Relaxed surfaces of CsCN (R3m)

Miller indices refer to the conventional cell with roughly a = 5.8 Å, c = 7.8 Å. A slab's termination, or an adsorbate's site, needn't be the most stable one. Unless it was free, the lattice is the bulk crystal's, which may come from another functional.

A (01-12) slab (5 C, 5 Cs and 5 N atoms), relaxed in r2SCAN with the first 3 atoms held:
15
Lattice="4.2512 0 0 0 5.774 0 0 0 29.71" pbc="T T F"
N 3.327 0 14.396
Cs 0.771 2.887 14.94
C 2.6 0 15.314
C 3.416 5.197 8.469
Cs 1.295 2.694 8.791
N 3.338 0.322 9.215
N 3.667 3.005 11.379
Cs 1.109 0.015 11.811
C 2.897 2.897 12.254
N 3.054 2.873 17.517
Cs 0.414 0.013 18.033
C 2.28 2.968 18.39
N 2.492 0.313 20.645
Cs 0.308 2.673 21.098
C 2.435 5.184 21.387

A (11-20) slab (5 C, 5 Cs and 5 N atoms), relaxed in r2SCAN:
15
Lattice="4.2512 0 0 0.66 6.2061 0 0 0 27.9281" pbc="T T F"
C 0.224 0.492 8.128
Cs 2.492 3.188 8.26
N 4.684 5.632 8.302
Cs 2.138 0.035 11.06
N 4.153 2.607 11.067
C 0.665 3.493 11.11
C 0.32 0.415 13.964
Cs 2.492 3.142 13.964
N 4.498 5.708 13.964
C 0.665 3.493 16.818
Cs 2.138 0.035 16.869
N 4.153 2.607 16.861
N 4.684 5.632 19.626
Cs 2.492 3.188 19.668
C 0.224 0.492 19.8

A (10-10) slab (18 C, 18 Cs and 18 N atoms), relaxed in r2SCAN with the first 24 atoms held:
54
Lattice="7.9142 0 0 0 11.5481 0 0 0 31.3814" pbc="T T F"
C 0.533 2.887 13.19
Cs 4.014 2.887 13.19
N 7.277 2.887 13.19
C 0.533 8.661 13.19
Cs 4.014 8.661 13.19
N 7.277 8.661 13.19
Cs 1.375 0 14.857
N 4.639 0 14.857
C 5.809 0 14.857
Cs 1.375 5.774 14.857
N 4.639 5.774 14.857
C 5.809 5.774 14.857
N 2.001 2.887 16.524
C 3.171 2.887 16.524
Cs 6.652 2.887 16.524
N 2.001 8.661 16.524
C 3.171 8.661 16.524
Cs 6.652 8.661 16.524
C 0.533 0 18.191
Cs 4.014 0 18.191
N 7.277 0 18.191
C 0.533 5.774 18.191
Cs 4.014 5.774 18.191
N 7.277 5.774 18.191
C 1.086 0.001 8.064
Cs 4.616 0.001 8.235
N 7.9 0 8.464
C 5.885 2.964 9.835
C 5.884 8.586 9.834
N 4.735 2.749 9.871
Cs 1.444 2.8 9.887
Cs 1.444 8.749 9.887
N 4.734 8.802 9.869
N 1.759 5.774 11.16
C 3.258 0.001 11.483
Cs 6.424 5.775 11.513
N 2.098 0 11.643
Cs 6.729 0 11.573
C 2.845 5.774 11.597
N 4.985 8.659 19.612
Cs 1.316 2.887 19.806
C 5.721 2.887 19.812
N 4.559 2.886 19.948
Cs 1.668 8.661 19.893
C 6.044 8.661 20.109
N 2.037 5.791 21.39
N 2.037 11.532 21.391
Cs 6.663 0.091 21.491
Cs 6.663 5.683 21.491
C 3.186 0.015 21.615
C 3.186 5.757 21.614
C 0.057 2.887 23.122
Cs 3.544 2.887 23.149
N 6.807 2.887 23.25

A (12-32) slab (9 C, 9 Cs and 9 N atoms), relaxed in r2SCAN with the first 9 atoms held:
27
Lattice="6.2411 0 0 0.4495 7.1561 0 0 0 30.5281" pbc="T T F"
N 3.481 2.464 13.306
Cs 4.292 6.261 13.605
C 4.47 2.833 13.811
N 0.36 0.135 15.012
Cs 1.172 3.931 15.311
C 1.35 0.504 15.516
N 3.93 4.961 16.717
Cs 4.292 1.602 17.016
C 4.92 5.331 17.222
C 1.005 3.107 8.375
Cs 0.814 6.365 8.483
N 0.423 2.278 8.961
N 3.9 6.638 9.39
Cs 3.899 3.526 10.109
C 3.64 0.151 10.331
N 0.349 4.842 11.62
Cs 0.739 1.456 11.972
C 1.372 5.189 12.071
N 0.784 2.613 18.473
Cs 1.622 6.414 18.651
C 1.795 2.966 18.947
N 3.999 0.311 20.079
Cs 4.697 4.216 20.468
C 4.846 0.777 20.74
C 1.7 5.228 21.86
Cs 1.603 1.359 22.094
N 1.063 4.38 22.352
